Relaxed point defects in LaBa3O4 (R-3m)

Each is one defect in a periodic cell, named by the atoms that it adds and removes. Nearby atoms may have rearranged, and its site needn't be the most stable one. Unless it was free, the lattice is the bulk crystal's, which may come from another functional.

One O vacancy (Ba21La7O27), relaxed in r2SCAN:
55
Lattice="9.534 -3.3027 0 -7.6272 -6.6053 0 5.7204 5.5044 -12.6903" pbc="T T T"
La 7.627 -4.404 -12.624
O 0.019 -2.218 -11.462
O 3.804 -2.205 -11.485
O 7.63 -2.177 -11.463
O 1.913 1.109 -11.483
O 5.721 1.091 -11.485
O 9.536 1.1 -11.458
O 13.325 1.088 -11.469
Ba 5.606 -3.224 -9.565
Ba 3.814 0.001 -9.556
Ba 0.119 0.068 -9.567
Ba 5.724 3.163 -9.567
Ba 1.877 -3.294 -9.544
Ba 7.638 -0.03 -9.544
Ba 11.466 0.026 -9.542
O -0.001 -4.412 -7.992
O 3.807 -4.395 -7.995
O 1.904 -1.101 -7.992
O 5.722 -1.103 -7.989
O 9.546 -1.098 -7.994
O 3.814 2.2 -7.994
Ba 1.905 -5.504 -6.349
Ba 5.662 -5.532 -6.28
Ba 0.056 -2.233 -6.277
Ba 3.822 -2.193 -6.334
Ba 7.631 -2.137 -6.277
Ba 1.909 1.09 -6.334
Ba 5.71 1.106 -6.335
O 3.819 -6.606 -4.68
O -1.913 -3.292 -4.684
O 1.898 -3.297 -4.68
O 5.731 -3.307 -4.687
O -0.006 -0.004 -4.676
O 3.814 -0.003 -4.666
O 7.631 -0.004 -4.681
Ba 1.915 -7.707 -3.126
Ba -3.812 -4.414 -3.133
Ba -0.004 -4.413 -3.136
Ba 3.806 -4.397 -3.138
Ba 7.629 -4.404 -3.136
Ba 1.908 -1.095 -3.123
Ba 5.715 -1.102 -3.133
O -1.907 -5.505 -1.261
O 1.911 -5.501 -1.258
O 5.715 -5.502 -1.254
O 3.814 -2.207 -1.256
O -5.739 -5.51 -1.232
O 0.003 -2.183 -1.232
O 7.644 -2.215 -1.232
La -3.81 -6.611 -0.013
La 0.003 -6.601 -0.017
La 3.813 -6.6 -0.011
La -1.912 -3.304 -0.018
La 1.91 -3.304 -0.011
La 5.718 -3.307 -0.012
